Relaxed structures: I-4 Ni3P(110) on Cmcm ZrSi(111)

4 cells of Ni3P(110) on 4 of ZrSi(111), with [001] along [3-1-2]; the film is strained by +4.0% and −2.7% in the plane and +0.0% along its normal. The learned potential PET-MAD placed the film on the substrate, for up to three pairs of terminations. DFT then relaxed up to 6 Å on each side of the interface, with the rest of the substrate held and the rest of the film rigid, and the same atoms of each slab alone.

The interface (96 Ni, 32 P, 40 Si and 40 Zr atoms), relaxed in r2SCAN+rVV10:
208
Lattice="6.6438 5.1428 0 -7.9554 10.2856 0 0 0 38.4" pbc="T T F"
Si 0.139 4.822 7.324
Si 5.45 4.822 7.324
Si -3.838 9.965 7.324
Si 1.472 9.965 7.324
Zr 0.047 2.155 7.696
Zr -3.93 7.298 7.696
Zr 1.38 7.298 7.696
Zr -2.597 12.441 7.696
Si -1.309 6.624 8.09
Si 4.002 6.624 8.09
Si -5.286 11.766 8.09
Si 0.025 11.766 8.09
Zr -2.607 4.222 8.183
Zr 2.703 4.222 8.183
Zr -6.585 9.365 8.183
Zr -1.274 9.365 8.183
Si -1.268 2.442 9.989
Si -5.245 7.585 9.989
Si 0.065 7.585 9.989
Si -3.912 12.728 9.989
Zr 0.044 4.86 10.141
Zr 5.355 4.86 10.141
Zr -3.933 10.003 10.141
Zr 1.377 10.003 10.141
Zr 1.331 1.773 10.669
Zr -2.647 6.915 10.669
Zr 2.664 6.915 10.669
Zr -1.314 12.058 10.669
Si -2.705 4.189 10.864
Si 2.606 4.189 10.864
Si -6.682 9.332 10.864
Si -1.372 9.332 10.864
Si -1.256 5.148 12.534
Si 4.055 5.148 12.534
Si -5.234 10.291 12.534
Si 0.077 10.291 12.534
Zr -1.294 2.414 12.708
Zr -5.272 7.557 12.708
Zr 0.039 7.557 12.708
Zr -3.939 12.699 12.708
Zr 1.315 4.482 13.245
Zr -2.662 9.624 13.245
Zr 2.648 9.624 13.245
Zr -1.329 14.767 13.245
Si 1.277 1.747 13.418
Si -2.7 6.89 13.418
Si 2.611 6.89 13.418
Si -1.367 12.033 13.418
Si -1.246 7.873 15.111
Si 4.073 7.871 15.086
Si 0.062 13.022 15.09
Si 2.724 2.716 15.151
Zr -1.26 5.138 15.236
Zr 4.005 5.142 15.316
Zr -5.3 10.277 15.31
Zr 0.041 10.288 15.264
Zr -0.005 2.074 15.849
Zr -3.997 7.228 15.778
Zr 1.339 7.211 15.778
Si 2.6 9.632 15.921
Zr -2.657 12.358 15.861
Si 1.329 4.484 15.983
Si -2.689 9.617 15.952
Si -1.35 14.776 16.033
Si -2.594 5.515 17.5
Si -1.283 10.588 17.636
Zr 4.008 7.976 17.8
Zr 0.05 12.943 17.813
Zr 2.63 2.712 17.932
Si 2.765 5.447 17.86
Zr -1.249 7.883 17.898
Si -6.636 10.537 17.912
Zr -0.036 4.902 18.28
Zr -4.01 9.893 18.29
Zr 1.352 9.976 18.309
Zr 5.29 4.821 18.442
Si 1.4 7.264 18.447
Si -3.879 7.221 18.493
Si -0.058 2.174 18.572
Si -2.688 12.351 18.625
Ni -2.398 5.464 19.69
Ni -1.613 10.493 19.899
Ni -0.533 14.391 20.003
Ni 3.469 6.601 20.056
Ni -5.097 7.834 20.259
Ni -2.542 8.005 20.338
P -1.719 3.386 20.365
Ni 0.592 3.612 20.362
Ni 3.189 4.106 20.415
Ni -3.996 11.836 20.36
Ni 1.358 7.993 20.489
Ni 0.165 1.226 20.603
P -0.508 12.303 20.634
Ni 0.919 10.544 20.744
P 1.471 5.716 20.773
P -3.814 9.712 20.835
P 5.117 5.104 21.067
Ni -0.547 6.531 21.107
P -0.543 8.836 21.051
P 2.11 2.301 21.16
P -3.744 6.276 21.225
Ni -2.367 13.24 21.375
Ni 3.128 9.245 21.457
Ni -5.719 10.43 21.552
Ni 4.839 7.083 22.137
Ni -0.895 4.245 22.316
Ni -0.867 10.89 22.32
Ni 1.651 4.326 22.431
Ni -4.025 8.226 22.428
Ni 2.424 6.8 22.462
Ni 0.133 13.265 22.498
Ni -3.202 10.695 22.631
Ni 0.921 8.735 22.828
Ni -1.357 15.15 22.775
Ni 0.77 2.052 22.926
Ni 4.092 4.675 22.932
Ni -2.359 6.085 22.893
Ni -1.573 8.438 22.926
Ni -4.599 12.592 22.92
Ni 1.741 11.062 23.069
Ni 0.127 6.271 23.593
Ni 3.46 8.799 23.774
Ni -2.181 12.718 23.759
Ni -5.525 10.116 23.877
P -1.107 2.876 24.038
P -0.132 11.853 24.136
P 2.191 5.468 24.158
P -3.451 9.277 24.206
P 2.156 1.839 24.707
Ni 0.793 3.812 24.747
P 5.489 4.414 24.665
P -3.484 5.629 24.735
Ni 4.144 6.423 24.719
P -0.176 8.193 24.667
Ni -1.522 10.237 24.739
Ni -4.877 7.691 24.791
Ni -1.409 4.904 25.045
Ni 0.09 1.058 25.1
Ni 3.424 3.646 25.1
Ni -2.243 7.459 25.111
Ni 1.873 7.468 25.077
Ni 1.067 9.981 25.135
Ni -3.745 11.354 25.128
Ni -0.458 13.905 25.11
Ni -1.208 2.724 26.39
Ni 2.114 5.295 26.39
Ni -3.525 9.153 26.39
Ni -0.203 11.724 26.39
Ni -0.174 6.719 26.459
Ni 3.148 9.29 26.459
Ni -5.813 10.576 26.459
Ni -2.491 13.147 26.459
Ni 1.614 2.728 26.758
Ni 4.936 5.3 26.758
Ni -4.025 6.585 26.758
Ni -0.703 9.157 26.758
P 0.056 4.54 26.851
P 3.378 7.111 26.851
P -5.583 8.397 26.851
P -2.261 10.968 26.851
P 0.245 1.109 27.359
P 3.567 3.681 27.359
P -2.072 7.538 27.359
P 1.25 10.109 27.359
Ni -1.81 5.317 27.705
Ni 1.512 7.889 27.705
Ni -4.127 11.746 27.705
Ni -0.805 14.317 27.705
Ni -0.081 3.144 28.597
Ni 3.241 5.716 28.597
Ni -2.398 9.573 28.597
Ni 0.924 12.144 28.597
Ni 0.755 5.47 28.742
Ni 4.077 8.042 28.742
Ni -4.883 9.327 28.742
Ni -1.561 11.899 28.742
Ni -0.729 7.397 29.025
Ni 2.593 9.969 29.025
Ni -6.368 11.254 29.025
Ni -3.046 13.826 29.025
Ni 2.404 3.315 29.064
Ni 5.726 5.886 29.064
Ni -3.234 7.172 29.064
Ni 0.088 9.743 29.064
Ni -1.687 5.016 30.062
Ni 1.635 7.587 30.062
Ni -4.004 11.444 30.062
Ni -0.682 14.015 30.062
P 0.297 4.198 30.591
P 3.619 6.77 30.591
P -5.341 8.055 30.591
P -2.019 10.627 30.591
Ni -0.984 2.425 30.869
Ni 2.338 4.996 30.869
Ni -3.301 8.853 30.869
Ni 0.021 11.425 30.869
P 0.344 0.614 30.953
P 3.666 3.186 30.953
P -1.973 7.043 30.953
P 1.349 9.614 30.953
Ni 1.56 2.453 31.12
Ni 4.882 5.024 31.12
Ni -4.079 6.31 31.12
Ni 0.05 6.292 31.121
Ni -0.757 8.881 31.12
Ni 3.372 8.863 31.121
Ni -5.588 10.149 31.121
Ni -2.266 12.72 31.121

The strained slab of I-4 Ni3P(110) alone (96 Ni and 32 P atoms), relaxed in r2SCAN+rVV10:
128
Lattice="6.6438 5.1428 0 -7.9554 10.2856 0 0 0 24" pbc="T T F"
Ni -1.74 5.257 6.629
Ni 1.582 7.828 6.629
Ni -4.057 11.685 6.629
Ni -0.735 14.257 6.629
Ni 0.555 3.819 6.657
Ni 3.877 6.39 6.657
Ni -5.084 7.675 6.657
Ni -1.762 10.247 6.657
P -1.538 3.108 6.795
P 1.784 5.679 6.795
P -3.856 9.536 6.796
P -0.534 12.108 6.795
Ni -0.132 1.364 6.895
Ni 3.19 3.936 6.895
Ni -2.449 7.793 6.895
Ni 0.873 10.364 6.895
P 1.923 2.143 7.126
P 5.245 4.714 7.126
P -3.716 6 7.126
P -0.394 8.571 7.126
Ni -0.101 6.463 7.69
Ni 3.22 9.034 7.69
Ni -5.741 10.321 7.69
Ni -2.418 12.892 7.69
Ni -0.875 4.208 8.732
Ni 1.602 4.421 8.704
Ni 2.446 6.779 8.732
Ni 4.924 6.992 8.704
Ni -4.037 8.278 8.704
Ni -3.192 10.636 8.732
Ni -0.715 10.849 8.704
Ni 0.13 13.207 8.732
Ni -2.371 6.133 8.996
Ni 0.951 8.704 8.996
Ni -4.688 12.562 8.996
Ni -1.366 15.133 8.996
Ni 0.794 2.072 9.127
Ni 4.116 4.644 9.127
Ni -1.523 8.501 9.127
Ni 1.799 11.072 9.127
Ni 0.121 6.272 10.054
Ni 3.444 8.843 10.055
Ni -5.517 10.129 10.055
Ni -2.195 12.7 10.055
P -1.131 2.901 10.415
P 2.191 5.473 10.415
P -3.448 9.33 10.416
P -0.126 11.902 10.415
P 2.17 1.85 10.87
P 5.492 4.422 10.87
P -3.469 5.707 10.87
P -0.147 8.279 10.87
Ni 0.797 3.802 11.006
Ni 4.119 6.373 11.007
Ni -4.841 7.659 11.007
Ni -1.52 10.231 11.007
Ni 0.115 1.052 11.327
Ni 3.437 3.623 11.327
Ni -2.202 7.48 11.327
Ni 1.12 10.052 11.327
Ni -1.435 4.931 11.351
Ni 1.886 7.502 11.351
Ni -3.752 11.36 11.351
Ni -0.43 13.931 11.351
Ni -1.177 2.724 12.626
Ni 2.145 5.296 12.626
Ni -3.493 9.153 12.626
Ni -0.171 11.724 12.626
Ni -0.143 6.719 12.695
Ni 3.179 9.29 12.695
Ni -5.781 10.576 12.695
Ni -2.459 13.148 12.695
Ni 1.646 2.729 12.994
Ni 4.968 5.3 12.994
Ni -3.993 6.586 12.994
Ni -0.671 9.157 12.994
P 0.088 4.54 13.087
P 3.41 7.111 13.087
P -5.551 8.397 13.087
P -2.229 10.969 13.087
P 0.277 1.109 13.595
P 3.599 3.681 13.595
P -2.04 7.538 13.595
P 1.282 10.11 13.595
Ni -1.778 5.317 13.941
Ni 1.544 7.889 13.941
Ni -4.095 11.746 13.941
Ni -0.773 14.317 13.941
Ni -0.049 3.144 14.832
Ni 3.273 5.716 14.832
Ni -2.366 9.573 14.832
Ni 0.956 12.144 14.832
Ni 0.787 5.471 14.978
Ni 4.109 8.042 14.978
Ni -4.851 9.328 14.978
Ni -1.53 11.899 14.978
Ni 2.436 3.315 15.3
Ni 5.758 5.887 15.3
Ni -3.203 7.172 15.3
Ni -0.697 7.398 15.261
Ni 0.119 9.744 15.3
Ni 2.625 9.969 15.261
Ni -6.336 11.255 15.261
Ni -3.014 13.826 15.261
Ni -1.656 5.016 16.298
Ni 1.666 7.587 16.298
Ni -3.972 11.444 16.298
Ni -0.65 14.016 16.298
P 0.329 4.199 16.827
P 3.651 6.77 16.827
P -5.309 8.056 16.827
P -1.988 10.627 16.827
Ni -0.952 2.425 17.105
Ni 2.37 4.997 17.105
Ni -3.269 8.854 17.105
Ni 0.053 11.425 17.105
P 0.375 0.615 17.188
P 3.697 3.186 17.188
P -1.941 7.043 17.188
P 1.38 9.615 17.188
Ni 1.592 2.453 17.355
Ni 4.914 5.025 17.355
Ni -4.047 6.31 17.355
Ni 0.082 6.292 17.357
Ni -0.725 8.882 17.355
Ni 3.404 8.864 17.357
Ni -5.556 10.149 17.357
Ni -2.235 12.721 17.357
